Relaxed structures from a DFT study of an O vacancy holding one H in amorphous In-Ga-Zn oxide (In:Ga:Zn = 2:1:2)

They can include metastable forms and reference structures, such as a clean host or a free molecule. Learned potentials proposed many of the starting structures, and made any amorphous part.

A periodic cell (Ga14HIn28O90Zn28, charge +1), relaxed in r2SCAN:
161
Lattice="12.7584 0 0 0 12.7584 0 0 0 12.7584" pbc="T T T"
O 3.608 1.737 0.081
In 7.308 12.208 0.073
Zn 4.602 6.863 0.221
O 3.19 8.318 0.173
Zn 4.439 10.052 0.19
Zn 11.155 3.012 0.265
In 0.605 5.69 0.339
O 9.036 0.522 0.443
Ga 0.523 11.774 0.474
In 5.669 2.458 0.622
Zn 10.168 10.596 0.637
In 8.013 5.275 0.684
O 10.835 8.595 0.726
O 9.451 3.796 1.125
In 7.316 9.136 1.21
O 6.074 10.962 1.159
O 11.648 11.697 1.373
O 1.556 2.811 1.491
Zn 12.646 8.92 1.522
O 8.216 7.147 1.551
O 1.84 12.557 1.552
O 0.939 7.208 1.766
O 6.932 1.54 2.021
O 11.316 1.968 1.985
O 4.176 6.438 1.973
In 8.969 1.866 2.113
O 4.512 3.28 2.141
O 12.291 4.859 2.076
O 3.64 10.115 2.105
In 3.1 1.631 2.284
In 2.811 8.085 2.282
O 9.016 9.954 2.275
Ga 11.341 0.236 2.606
Zn 0.096 3.089 2.668
Zn 10.394 4.483 2.688
In 9.893 8.008 2.66
Ga 2.287 11.23 2.707
Ga 4.776 4.956 2.834
O 0.978 9.97 2.762
O 6.679 5.136 2.932
O 6.25 8.721 3.146
In 5.332 10.816 3.13
O 4.325 0.109 3.241
Zn 12.524 6.54 3.288
Zn 7.164 6.973 3.327
O 9.667 0.252 3.46
O 11.726 8.479 3.469
Zn 8.668 11.282 3.547
Zn 6.066 1.026 3.654
O 10.517 6.073 3.684
O 9.259 3.195 3.852
O 6.902 11.946 4.029
O 12.509 12.513 3.963
O 3.064 8.044 4.327
In 12.286 10.327 4.292
O 2.984 2.053 4.414
Zn 7.474 3.979 4.351
O 8.644 7.719 4.43
O 4.002 5.03 4.503
O 2.398 11.487 4.524
O 12.434 2.756 4.624
O 6.237 2.488 4.993
O 0.681 6.231 4.98
O 10.267 10.714 4.989
Ga 3.158 0.318 5.061
Zn 2.707 6.331 5.101
O 4.889 10.181 5.14
Ga 0.108 1.017 5.247
Zn 6.054 8.572 5.162
Ga 9.719 6.35 5.373
In 2.878 9.702 5.506
Zn 9.825 12.539 5.507
In 10.345 2.978 5.631
In 4.213 3.31 5.606
Zn 0.263 4.44 5.569
O 8.197 5.285 5.643
Zn 9.301 9.153 5.694
O 0.703 9.525 5.877
Zn 12.648 7.606 6.123
O 7.471 9.676 6.091
In 6.321 11.481 6.053
O 4.602 0.066 6.219
O 1.582 0.634 6.232
O 11.254 0.92 6.291
O 11.127 4.831 6.266
O 10.619 7.737 6.352
O 8.108 12.73 6.438
Zn 7.276 1.889 6.54
O 1.838 3.86 6.578
O 5.623 7.587 6.905
O 8.884 2.756 7.037
O 2.563 6.636 7.035
O 5.495 4.284 7.093
In 6.927 5.827 7.199
Zn 1.738 2.101 7.51
O 3.75 2.36 7.653
O 3.087 9.736 7.673
Ga 4.604 0.736 7.908
Ga 2.026 5.109 7.916
O 8.294 7.343 7.895
In 0.866 9.906 7.943
Ga 11.701 0.453 8.107
O 12.742 7.987 8.096
In 7.062 9.039 8.093
O 6.388 1.19 8.227
Zn 11.355 5.058 8.172
In 3.848 7.732 8.194
O 6.084 11.091 8.189
Zn 10.748 8.073 8.384
O 12.276 11.5 8.419
In 8.235 12.166 8.437
O 0.167 1.744 8.543
Ga 4.731 3.698 8.641
O 8.822 10.197 8.594
Zn 9.429 2.609 8.837
O 10.041 0.604 8.95
O 0.478 5.093 8.909
O 3.413 4.844 9.115
O 7.307 5.237 9.206
O 3.815 0.034 9.388
O 10.428 6.381 9.394
In 4.251 10.72 9.369
O 10.875 3.688 9.459
O 5.248 8.785 9.484
Zn 0.628 6.919 9.604
Ga 8.559 6.566 9.656
O 2.593 7.414 9.928
O 1.389 10.099 9.913
H 5.388 3.078 9.959
O 10.991 9.08 10.151
In 6.627 1.331 10.269
In 12.672 2.872 10.312
O 7.81 8.141 10.426
O 8.344 2.454 10.461
In 12.375 11.022 10.533
O 7.906 12.365 10.523
In 9.126 9.98 10.618
Zn 7.467 4.199 10.799
Zn 3.309 5.775 10.817
Zn 10.597 5.025 10.926
Ga 6.053 7.883 10.931
O 1.843 2.347 10.953
In 9.781 0.662 11.206
O 5.16 6.311 11.236
In 2.828 0.324 11.317
O 3.713 11.008 11.416
O 10.565 11.439 11.425
O 8.831 5.596 11.468
O 0.34 7.214 11.539
In 1.901 8.841 11.466
O 11.41 1.788 11.596
O 0.83 12.491 11.574
Zn 11.455 8.174 11.756
O 12.123 4.404 11.95
O 5.926 0.828 12.074
O 2.438 4.927 12.345
O 6.603 4.075 12.531
O 8.341 10.317 12.489
Ga 2.312 3.098 12.562
O 5.831 8.543 12.631
O 0.45 9.982 12.602

A periodic cell (Ga14HIn28O90Zn28, charge +1), relaxed in HSE06:
161
Lattice="12.7584 0 0 0 12.7584 0 0 0 12.7584" pbc="T T T"
In 7.296 12.19 0.027
O 3.625 1.729 0.072
Zn 4.597 6.906 0.233
O 3.176 8.353 0.178
Zn 4.426 10.072 0.189
Zn 11.149 3.008 0.269
In 0.603 5.673 0.34
O 8.995 0.523 0.443
Ga 0.524 11.76 0.476
In 5.693 2.494 0.632
In 8.063 5.287 0.642
Zn 10.166 10.586 0.635
O 10.829 8.593 0.735
O 9.457 3.803 1.132
In 7.307 9.145 1.206
O 6.081 10.975 1.158
O 11.641 11.71 1.357
O 1.569 2.772 1.5
O 8.213 7.143 1.531
Zn 12.643 8.914 1.536
O 1.841 12.54 1.545
O 0.942 7.202 1.758
O 11.306 1.962 1.989
O 4.164 6.457 1.98
O 6.94 1.658 2.075
In 8.973 1.871 2.114
O 4.483 3.316 2.093
O 12.308 4.848 2.082
O 3.64 10.116 2.117
In 3.131 1.631 2.277
In 2.805 8.088 2.286
O 9.001 9.946 2.263
Ga 11.333 0.23 2.604
Zn 0.106 3.071 2.664
Zn 10.409 4.474 2.699
In 9.884 8.015 2.656
Ga 2.285 11.23 2.71
Ga 4.756 4.968 2.836
O 0.962 9.989 2.767
O 6.642 5.147 2.979
O 6.254 8.734 3.139
In 5.331 10.825 3.124
O 4.339 0.114 3.221
Zn 12.526 6.538 3.289
Zn 7.157 6.977 3.298
O 9.662 0.253 3.455
O 11.715 8.485 3.465
Zn 8.665 11.284 3.533
Zn 6.075 1.031 3.664
O 10.508 6.085 3.668
O 9.27 3.199 3.858
O 6.896 11.942 4.031
O 12.487 12.502 3.967
O 3.026 8.066 4.329
In 12.278 10.323 4.295
O 3.041 2.054 4.409
Zn 7.478 3.987 4.357
O 8.637 7.721 4.412
O 3.967 5.016 4.495
O 2.418 11.5 4.519
O 12.433 2.74 4.625
O 6.247 2.49 5.022
O 0.676 6.236 4.987
O 10.261 10.709 4.978
Ga 3.17 0.328 5.061
Zn 2.706 6.346 5.112
O 4.884 10.191 5.131
Ga 0.097 1.005 5.244
Zn 6.057 8.596 5.162
Ga 9.709 6.356 5.353
In 2.875 9.721 5.504
Zn 9.825 12.531 5.513
In 10.353 2.978 5.624
In 4.243 3.317 5.6
Zn 0.266 4.437 5.572
O 8.201 5.296 5.665
Zn 9.294 9.148 5.684
O 0.702 9.555 5.882
Zn 12.638 7.624 6.114
O 7.468 9.685 6.098
In 6.318 11.479 6.051
O 4.608 0.059 6.221
O 1.585 0.649 6.206
O 11.261 0.902 6.302
O 11.135 4.809 6.254
O 10.606 7.727 6.342
O 8.105 12.707 6.457
Zn 7.294 1.872 6.556
O 1.823 3.857 6.595
O 5.621 7.603 6.916
O 8.916 2.723 7.03
O 5.478 4.327 7.093
O 2.607 6.622 7.054
In 6.925 5.849 7.205
Zn 1.739 2.098 7.502
O 3.771 2.361 7.628
O 3.078 9.746 7.674
Ga 4.608 0.735 7.906
Ga 2.037 5.105 7.921
O 8.274 7.366 7.911
In 0.869 9.911 7.949
Ga 11.704 0.436 8.115
O 12.739 8.009 8.082
In 7.046 9.049 8.087
O 6.386 1.182 8.246
Zn 11.376 5.033 8.159
In 3.845 7.761 8.199
O 6.071 11.093 8.181
Zn 10.753 8.047 8.383
O 12.29 11.49 8.436
In 8.223 12.162 8.452
O 0.183 1.706 8.565
Ga 4.728 3.7 8.625
O 8.779 10.203 8.629
Zn 9.46 2.583 8.836
O 0.48 5.132 8.88
O 10.045 0.577 8.959
O 3.383 4.781 9.144
O 7.296 5.257 9.202
O 3.782 0.035 9.363
O 10.919 3.654 9.447
O 10.414 6.352 9.36
In 4.268 10.74 9.37
O 5.25 8.8 9.485
Zn 0.636 6.934 9.586
Ga 8.557 6.567 9.653
H 5.41 3.086 9.942
O 2.6 7.406 9.927
O 1.359 10.05 9.929
O 10.973 9.052 10.16
In 6.641 1.362 10.275
In 12.664 2.806 10.339
O 8.353 2.465 10.444
O 7.81 8.119 10.456
In 12.376 11.011 10.54
O 7.893 12.39 10.525
In 9.127 9.941 10.625
Zn 7.477 4.205 10.786
Zn 3.311 5.758 10.817
Zn 10.626 5.009 10.887
Ga 6.046 7.891 10.932
O 1.824 2.322 10.986
In 9.771 0.633 11.218
O 5.141 6.335 11.248
In 2.825 0.325 11.313
O 8.865 5.585 11.449
O 3.757 11.059 11.403
O 10.559 11.418 11.409
O 0.334 7.193 11.54
In 1.872 8.802 11.474
O 11.38 1.768 11.607
O 0.841 12.459 11.571
Zn 11.466 8.177 11.77
O 12.126 4.385 11.955
O 5.97 0.88 12.088
O 2.423 4.911 12.352
O 6.63 4.1 12.534
O 8.331 10.314 12.475
Ga 2.324 3.084 12.578
O 5.827 8.565 12.627
O 0.437 9.967 12.603

A periodic cell (Ga14HIn28O90Zn28, net moment 1 μB), relaxed in r2SCAN:
161
Lattice="12.7584 0 0 0 12.7584 0 0 0 12.7584" pbc="T T T"
O 3.85 1.818 0.071
O 3.146 8.393 0.081
Zn 4.384 10.187 0.098
In 7.401 12.272 0.147
Zn 11.221 2.9 0.206
Zn 4.542 6.918 0.224
In 0.558 5.65 0.302
O 9.186 0.492 0.465
In 8.369 5.407 0.451
Ga 0.697 11.892 0.497
In 5.803 2.692 0.578
Zn 10.276 10.609 0.559
O 10.852 8.618 0.686
O 9.524 3.769 1.045
O 6.094 11.042 1.103
In 7.334 9.196 1.16
O 11.748 11.751 1.294
Zn 12.657 8.979 1.419
O 1.7 2.8 1.503
O 8.222 7.196 1.503
O 0.921 7.231 1.666
O 1.904 12.642 1.681
O 6.964 1.425 1.822
O 11.371 1.963 1.97
O 4.135 6.469 1.978
O 3.68 10.148 2.046
In 9.014 1.868 2.099
O 12.363 4.818 2.077
O 4.656 3.338 2.171
In 2.769 8.146 2.237
O 9.053 10.006 2.232
In 3.27 1.646 2.301
Ga 11.367 0.217 2.581
Zn 0.193 3.033 2.63
Zn 10.47 4.436 2.644
In 9.897 8.06 2.615
O 1.055 9.945 2.741
Ga 2.34 11.243 2.74
Ga 4.787 5.026 2.893
O 6.633 5.216 3.135
O 6.299 8.79 3.107
In 5.374 10.82 3.11
O 4.438 0.099 3.23
Zn 12.537 6.565 3.229
Zn 7.155 7.023 3.268
O 11.758 8.493 3.378
O 9.707 0.277 3.461
Zn 6.161 1.026 3.601
O 10.505 6.084 3.559
Zn 8.721 11.29 3.551
O 9.268 3.22 3.801
O 12.514 12.444 3.943
O 6.953 11.947 4.004
O 3.04 8.033 4.289
In 12.302 10.292 4.267
O 3.131 2.048 4.423
Zn 7.516 4.056 4.43
O 8.646 7.725 4.38
O 3.978 5.001 4.547
O 2.503 11.496 4.541
O 12.463 2.667 4.561
O 6.343 2.487 4.94
O 0.685 6.207 4.92
O 10.27 10.688 4.975
Ga 3.255 0.333 5.129
Zn 2.694 6.317 5.077
O 4.918 10.157 5.129
Ga 0.126 0.95 5.223
Zn 6.117 8.583 5.193
Ga 9.745 6.329 5.267
Zn 0.299 4.384 5.482
In 2.89 9.681 5.488
In 10.362 2.883 5.571
In 4.378 3.297 5.636
Zn 9.798 12.468 5.591
O 8.266 5.312 5.746
Zn 9.289 9.124 5.674
O 0.695 9.518 5.865
O 11.171 4.738 6.117
Zn 12.712 7.59 6.095
O 7.486 9.695 6.107
In 6.319 11.505 6.051
O 1.608 0.593 6.176
O 10.697 7.7 6.156
O 4.715 0.155 6.28
O 11.275 0.864 6.293
O 8.093 12.729 6.448
Zn 7.279 1.88 6.56
O 1.745 3.776 6.599
O 8.921 2.749 7.015
O 2.542 6.549 7.025
O 5.705 7.578 7.017
O 5.645 4.224 7.233
In 7.065 5.856 7.37
Zn 1.78 1.992 7.502
O 3.779 2.355 7.523
O 3.006 9.612 7.608
Ga 2.029 5.01 7.914
O 8.496 7.53 7.888
Zn 11.433 4.793 8.015
In 0.841 9.89 7.958
Ga 11.644 0.422 8.131
Ga 4.641 0.758 8.097
O 12.656 8.012 8.092
In 7.071 9.108 8.141
In 3.792 7.664 8.191
Zn 10.646 7.869 8.151
O 5.992 11.09 8.196
O 6.526 1.198 8.308
O 12.275 11.475 8.484
O 0.238 1.578 8.594
O 8.715 10.438 8.634
In 7.974 12.331 8.55
Ga 4.702 3.519 8.738
Zn 9.349 2.603 8.848
O 0.488 4.986 8.911
O 3.268 12.571 8.908
O 9.97 0.568 8.952
O 3.426 4.771 9.115
O 10.532 6.106 9.11
In 4.075 10.714 9.299
O 10.971 3.475 9.383
O 7.548 5.59 9.421
O 4.993 8.815 9.507
Zn 0.397 6.817 9.563
H 5.94 3.741 9.826
Ga 8.849 6.909 9.751
O 2.406 7.317 9.893
O 1.476 10.096 9.931
O 4.626 1.821 9.963
O 10.284 8.415 10.122
In 12.755 2.777 10.315
O 7.587 8.338 10.309
In 6.64 1.725 10.484
O 8.544 2.469 10.593
In 9.12 10.04 10.58
In 12.642 11.317 10.596
Zn 10.661 4.889 10.707
Zn 6.405 4.988 10.784
Zn 3.141 5.735 10.765
O 7.667 12.575 10.761
Ga 5.903 8.051 10.913
In 3.082 0.565 10.997
O 1.943 2.463 10.964
In 9.792 0.686 11.169
O 5.055 6.392 11.161
O 4.075 11.368 11.34
O 10.673 11.381 11.28
O 0.099 7.165 11.516
In 1.677 8.678 11.452
O 11.555 1.61 11.599
O 9.469 6.168 11.601
O 1.124 12.631 11.624
Zn 10.94 7.667 11.787
O 12.145 4.304 11.909
O 2.469 4.968 12.395
O 8.415 10.374 12.48
Ga 2.447 3.117 12.593
O 6.623 4.495 12.627
O 0.544 10.115 12.589
O 5.769 8.578 12.655

A periodic cell (Ga14HIn28O90Zn28, net moment 1 μB), relaxed in HSE06:
161
Lattice="12.7584 0 0 0 12.7584 0 0 0 12.7584" pbc="T T T"
O 3.867 1.821 0.066
O 3.138 8.414 0.093
Zn 4.379 10.197 0.101
In 7.4 12.23 0.093
Zn 11.212 2.903 0.21
Zn 4.545 6.958 0.24
In 0.565 5.644 0.306
O 9.126 0.51 0.445
In 8.383 5.401 0.434
Ga 0.695 11.882 0.491
In 5.808 2.702 0.597
Zn 10.281 10.587 0.551
O 10.854 8.609 0.69
O 9.526 3.781 1.057
O 6.107 11.048 1.102
In 7.33 9.193 1.16
O 11.739 11.76 1.28
Zn 12.664 8.97 1.43
O 1.708 2.768 1.508
O 8.226 7.187 1.484
O 0.932 7.224 1.671
O 1.902 12.627 1.672
O 6.972 1.526 1.884
O 11.361 1.96 1.97
O 4.132 6.49 1.989
In 9.014 1.876 2.097
O 4.615 3.373 2.136
O 12.371 4.817 2.076
O 3.682 10.151 2.058
In 2.767 8.153 2.25
O 9.04 9.994 2.218
In 3.286 1.649 2.302
Ga 11.362 0.214 2.572
Zn 0.196 3.027 2.621
In 9.896 8.06 2.604
Zn 10.479 4.434 2.657
Ga 2.341 11.246 2.743
O 1.054 9.952 2.758
Ga 4.767 5.035 2.899
O 6.298 8.796 3.098
In 5.374 10.827 3.106
O 4.446 0.102 3.204
O 6.604 5.222 3.164
Zn 12.541 6.564 3.235
Zn 7.154 7.023 3.237
O 9.7 0.274 3.438
O 11.748 8.502 3.373
Zn 8.713 11.294 3.525
Zn 6.16 1.032 3.615
O 10.501 6.091 3.558
O 9.28 3.218 3.812
O 12.497 12.44 3.941
O 6.945 11.939 4.007
O 3.021 8.058 4.3
In 12.3 10.291 4.264
O 3.183 2.047 4.424
Zn 7.519 4.06 4.435
O 8.641 7.73 4.356
O 3.958 4.997 4.55
O 2.521 11.509 4.54
O 12.467 2.666 4.556
O 0.686 6.217 4.93
O 6.345 2.494 4.967
O 10.271 10.692 4.953
Ga 3.261 0.343 5.138
Zn 2.697 6.336 5.094
O 4.915 10.164 5.123
Ga 0.116 0.95 5.211
Zn 6.117 8.602 5.195
Ga 9.722 6.348 5.251
Zn 0.304 4.387 5.49
In 2.887 9.703 5.493
In 10.368 2.897 5.574
In 4.397 3.312 5.639
Zn 9.291 9.132 5.649
Zn 9.806 12.468 5.581
O 8.262 5.327 5.758
O 0.69 9.544 5.867
In 6.321 11.498 6.049
O 11.188 4.715 6.133
Zn 12.693 7.608 6.084
O 10.68 7.7 6.147
O 7.491 9.698 6.103
O 1.605 0.616 6.153
O 4.716 0.134 6.286
O 11.278 0.865 6.29
O 8.096 12.709 6.447
Zn 7.297 1.863 6.566
O 1.742 3.79 6.617
O 8.94 2.73 7.012
O 2.59 6.544 7.047
O 5.712 7.595 7.041
O 5.627 4.255 7.242
In 7.057 5.867 7.378
Zn 1.772 2.006 7.487
O 3.792 2.358 7.507
O 2.993 9.632 7.612
Ga 2.042 5.018 7.928
O 8.498 7.526 7.891
Zn 11.456 4.792 8.03
In 0.83 9.894 7.957
Ga 11.651 0.423 8.127
Ga 4.641 0.768 8.088
Zn 10.64 7.847 8.148
O 12.645 8.024 8.078
In 7.096 9.102 8.128
In 3.786 7.702 8.199
O 6.013 11.057 8.186
O 6.527 1.168 8.305
O 12.287 11.486 8.483
In 7.992 12.323 8.539
O 0.24 1.577 8.599
O 8.72 10.438 8.639
Ga 4.699 3.517 8.736
Zn 9.377 2.597 8.849
O 0.495 5.032 8.899
O 3.296 12.561 8.915
O 9.979 0.555 8.951
O 3.405 4.727 9.148
O 10.511 6.094 9.107
In 4.137 10.733 9.294
O 10.998 3.467 9.396
O 7.525 5.608 9.421
O 4.964 8.821 9.531
Zn 0.424 6.85 9.556
H 5.958 3.72 9.815
Ga 8.843 6.902 9.752
O 2.418 7.323 9.908
O 1.385 10.041 9.942
O 4.63 1.818 9.952
O 10.267 8.401 10.13
In 12.745 2.727 10.342
O 7.573 8.34 10.29
In 6.634 1.701 10.47
O 8.53 2.43 10.573
In 9.12 10.026 10.571
In 12.622 11.307 10.593
Zn 10.701 4.902 10.703
O 7.654 12.553 10.737
Zn 6.394 4.982 10.786
Zn 3.148 5.734 10.774
Ga 5.9 8.05 10.909
In 3.082 0.559 10.995
O 1.924 2.428 10.995
In 9.775 0.68 11.164
O 5.059 6.395 11.184
O 4.075 11.375 11.331
O 10.661 11.373 11.269
O 0.105 7.157 11.527
In 1.669 8.674 11.47
O 11.526 1.598 11.61
O 9.473 6.157 11.598
O 1.12 12.598 11.609
Zn 10.943 7.661 11.787
O 12.158 4.292 11.918
O 2.454 4.95 12.397
O 8.413 10.352 12.464
Ga 2.456 3.105 12.605
O 6.659 4.468 12.619
O 5.776 8.593 12.646
O 0.545 10.105 12.609

A periodic cell (Ga14HIn28O90Zn28, charge -1), relaxed in r2SCAN:
161
Lattice="12.7584 0 0 0 12.7584 0 0 0 12.7584" pbc="T T T"
O 3.54 1.613 0.145
O 3.188 8.347 0.14
Zn 11.12 3.048 0.215
In 8.222 5.5 0.207
Zn 4.599 6.914 0.199
Zn 4.445 10.08 0.166
In 0.6 5.674 0.319
O 8.993 0.481 0.499
Ga 0.515 11.832 0.462
In 5.586 2.325 0.577
Zn 10.212 10.545 0.636
O 10.861 8.583 0.747
O 9.474 3.868 1.019
O 6.107 10.916 1.149
In 7.343 9.104 1.234
O 11.659 11.702 1.399
O 1.532 2.831 1.476
Zn 12.654 8.919 1.464
O 8.261 7.153 1.602
O 1.79 12.581 1.61
O 0.952 7.205 1.737
O 4.161 6.466 1.938
O 11.278 1.974 1.973
O 4.443 3.321 2.022
O 12.257 4.886 2.04
O 6.915 1.804 2.09
In 8.967 1.922 2.072
O 3.647 10.141 2.08
In 3.058 1.633 2.304
In 2.802 8.111 2.264
O 9.039 9.983 2.301
Ga 11.323 0.25 2.618
Zn 0.043 3.106 2.622
Zn 10.302 4.57 2.614
In 9.899 8.03 2.681
Ga 2.273 11.22 2.7
Ga 4.687 4.961 2.817
O 1.011 9.916 2.768
O 6.257 8.734 3.144
In 5.351 10.833 3.109
O 4.367 0.132 3.239
O 6.473 5.185 3.283
Zn 12.52 6.544 3.264
Zn 7.151 6.946 3.309
O 9.668 0.308 3.505
O 11.74 8.474 3.49
Zn 8.684 11.345 3.518
Zn 6.094 1.065 3.661
O 10.523 6.085 3.688
O 9.23 3.245 3.831
O 6.915 11.986 4.009
O 12.515 12.503 3.959
O 3.094 8.058 4.307
In 12.293 10.328 4.276
O 2.984 2.028 4.411
Zn 7.457 4.004 4.444
O 3.687 4.926 4.36
O 8.623 7.706 4.457
O 2.435 11.494 4.511
O 12.458 2.723 4.585
O 0.67 6.233 4.965
O 10.288 10.729 5.002
Ga 3.208 0.309 5.076
O 6.23 2.475 5.081
Zn 2.676 6.363 5.075
O 4.91 10.197 5.122
Ga 0.134 1.004 5.244
Zn 6.104 8.591 5.153
Ga 9.733 6.362 5.375
In 4.207 3.343 5.542
Zn 0.311 4.405 5.505
In 2.902 9.707 5.493
In 10.329 2.959 5.594
Zn 9.822 12.53 5.558
Zn 9.311 9.167 5.683
O 8.287 5.255 5.767
O 0.731 9.547 5.857
In 6.341 11.497 6.04
Zn 12.662 7.631 6.09
O 7.489 9.71 6.072
O 1.612 0.619 6.228
O 11.187 4.772 6.18
O 4.648 0.086 6.25
O 11.287 0.908 6.298
O 10.658 7.761 6.298
O 8.093 12.755 6.46
Zn 7.303 1.879 6.602
O 1.847 3.834 6.585
O 5.409 4.565 6.905
O 2.593 6.654 7.011
O 5.671 7.663 6.955
O 8.927 2.733 7.081
In 7.001 5.913 7.272
Zn 1.805 2.072 7.519
O 3.855 2.386 7.585
O 3.091 9.735 7.654
Ga 2.038 5.127 7.882
O 8.386 7.438 7.88
In 0.899 9.925 7.935
Ga 4.695 0.754 7.959
Ga 11.723 0.415 8.118
Zn 11.448 4.938 8.058
O 0.013 8.026 8.062
In 7.096 9.103 8.103
In 3.851 7.741 8.206
O 6.047 11.105 8.179
Zn 10.776 8.112 8.324
O 6.472 1.159 8.404
O 12.299 11.46 8.447
Ga 4.778 3.815 8.456
O 8.819 10.316 8.532
In 8.136 12.284 8.516
O 0.244 1.661 8.561
Zn 9.465 2.588 8.901
O 0.507 5.129 8.864
O 10.083 0.57 8.953
O 3.421 4.827 9.081
O 10.526 6.311 9.114
O 3.666 0.032 9.274
H 5.946 3.405 9.331
O 11.001 3.62 9.428
O 7.389 5.447 9.383
In 4.223 10.75 9.35
O 5.191 8.82 9.502
Zn 0.547 6.933 9.589
Ga 8.741 6.698 9.664
O 2.55 7.366 9.927
O 1.426 10.052 9.926
O 10.937 9.018 10.156
O 7.789 8.257 10.329
In 12.724 2.721 10.359
In 6.663 1.738 10.48
O 8.593 2.346 10.59
In 9.146 10.1 10.562
In 12.396 10.929 10.572
O 8.007 12.24 10.596
Zn 10.832 5.067 10.746
Zn 3.232 5.717 10.786
O 1.937 2.342 10.94
Ga 6.071 7.961 10.902
Zn 6.552 4.922 11.071
In 9.805 0.653 11.249
O 5.128 6.353 11.16
In 2.867 0.307 11.292
O 3.783 11.068 11.398
O 5.692 3.305 11.541
O 9.616 6.365 11.515
O 0.208 7.198 11.534
In 1.797 8.747 11.483
O 10.627 11.427 11.477
O 0.856 12.487 11.546
O 11.493 1.701 11.688
Zn 11.036 7.818 11.732
O 12.232 4.328 11.9
O 5.912 0.64 12.057
O 2.464 4.919 12.358
O 8.399 10.204 12.494
Ga 2.362 3.079 12.572
O 5.838 8.528 12.62
O 0.505 10.029 12.632
In 7.343 12.08 12.699

A periodic cell (Ga14HIn28O90Zn28, charge -1), relaxed in HSE06:
161
Lattice="12.7584 0 0 0 12.7584 0 0 0 12.7584" pbc="T T T"
O 3.55 1.607 0.136
O 3.179 8.362 0.146
Zn 11.113 3.038 0.212
In 8.233 5.512 0.203
Zn 4.607 6.945 0.213
Zn 4.437 10.094 0.167
In 0.597 5.667 0.318
O 8.981 0.488 0.494
Ga 0.523 11.82 0.471
In 5.593 2.326 0.57
Zn 10.216 10.539 0.629
O 10.863 8.585 0.752
O 9.47 3.869 1.021
In 7.339 9.117 1.23
O 6.112 10.925 1.153
O 11.656 11.717 1.384
O 1.553 2.803 1.492
Zn 12.657 8.916 1.473
O 8.266 7.175 1.585
O 1.798 12.569 1.612
O 0.958 7.202 1.733
O 4.151 6.465 1.942
O 11.272 1.973 1.974
O 4.448 3.327 2.002
O 12.274 4.88 2.044
O 6.919 1.823 2.087
In 8.964 1.929 2.064
O 3.644 10.137 2.093
In 3.087 1.629 2.302
In 2.803 8.106 2.266
O 9.029 9.983 2.293
Ga 11.311 0.248 2.611
Zn 0.052 3.093 2.616
Zn 10.318 4.56 2.614
In 9.896 8.043 2.674
Ga 2.274 11.219 2.709
Ga 4.687 4.959 2.815
O 0.994 9.938 2.779
O 6.255 8.739 3.14
In 5.348 10.832 3.108
O 4.375 0.129 3.222
O 6.468 5.191 3.282
Zn 12.521 6.546 3.265
Zn 7.153 6.952 3.274
O 9.659 0.311 3.495
O 11.73 8.482 3.487
Zn 8.679 11.35 3.508
Zn 6.103 1.062 3.653
O 10.512 6.096 3.672
O 9.239 3.245 3.831
O 6.905 11.975 4.016
O 12.493 12.497 3.957
O 3.06 8.074 4.309
In 12.286 10.326 4.279
O 3.045 2.032 4.408
Zn 7.465 4.017 4.443
O 3.71 4.927 4.372
O 8.618 7.716 4.438
O 2.454 11.504 4.514
O 12.454 2.715 4.583
O 0.671 6.239 4.968
O 10.284 10.73 4.992
Ga 3.219 0.319 5.08
O 6.251 2.475 5.084
Zn 2.682 6.366 5.083
O 4.902 10.201 5.12
Ga 0.12 0.997 5.234
Zn 6.104 8.607 5.157
Ga 9.717 6.376 5.353
In 4.251 3.346 5.537
Zn 0.308 4.408 5.511
In 2.896 9.719 5.493
In 10.338 2.966 5.583
Zn 9.822 12.528 5.561
Zn 9.304 9.168 5.675
O 8.279 5.277 5.774
O 0.728 9.573 5.862
In 6.336 11.492 6.042
Zn 12.649 7.646 6.081
O 7.483 9.713 6.081
O 1.612 0.641 6.199
O 11.191 4.755 6.178
O 4.653 0.08 6.256
O 11.293 0.897 6.3
O 10.643 7.754 6.29
O 8.088 12.735 6.473
Zn 7.318 1.865 6.611
O 1.829 3.845 6.599
O 5.419 4.569 6.917
O 2.628 6.651 7.024
O 5.67 7.667 6.972
O 8.952 2.715 7.063
In 7 5.925 7.282
Zn 1.796 2.081 7.502
O 3.865 2.388 7.563
O 3.08 9.748 7.658
Ga 2.043 5.135 7.886
O 8.372 7.446 7.897
In 0.894 9.928 7.941
Ga 4.698 0.763 7.958
O 12.757 8.045 8.05
Ga 11.729 0.407 8.118
Zn 11.453 4.938 8.057
In 7.092 9.103 8.103
In 3.846 7.77 8.211
O 6.045 11.099 8.174
Zn 10.766 8.093 8.327
O 6.47 1.154 8.418
Ga 4.77 3.813 8.452
O 12.318 11.463 8.46
In 8.134 12.277 8.524
O 0.25 1.645 8.571
O 8.794 10.314 8.551
O 0.505 5.172 8.843
O 10.087 0.55 8.945
Zn 9.494 2.57 8.89
O 3.4 4.789 9.094
O 10.502 6.296 9.109
O 3.678 0.037 9.276
H 5.928 3.392 9.341
O 11.027 3.607 9.424
O 7.375 5.451 9.378
In 4.251 10.768 9.352
O 5.19 8.83 9.505
Zn 0.56 6.96 9.577
Ga 8.729 6.693 9.676
O 2.557 7.368 9.93
O 1.378 10.002 9.939
O 10.91 9.007 10.16
O 7.782 8.246 10.346
In 12.712 2.684 10.373
In 6.676 1.743 10.483
O 8.602 2.319 10.567
In 9.139 10.092 10.566
In 12.395 10.928 10.579
O 8.011 12.231 10.595
Zn 10.852 5.064 10.735
Zn 3.232 5.709 10.785
Ga 6.064 7.966 10.904
O 1.912 2.321 10.966
Zn 6.543 4.935 11.079
In 9.795 0.637 11.246
O 5.117 6.365 11.172
In 2.86 0.306 11.288
O 3.795 11.087 11.384
O 5.718 3.298 11.543
O 9.629 6.352 11.514
O 0.208 7.187 11.539
In 1.781 8.728 11.499
O 10.624 11.418 11.461
O 0.866 12.462 11.551
O 11.471 1.688 11.683
Zn 11.032 7.815 11.735
O 12.233 4.314 11.909
O 5.942 0.652 12.059
O 2.443 4.904 12.357
O 8.394 10.212 12.49
Ga 2.359 3.067 12.584
O 5.836 8.546 12.617
O 0.507 10.023 12.64
In 7.346 12.079 12.696
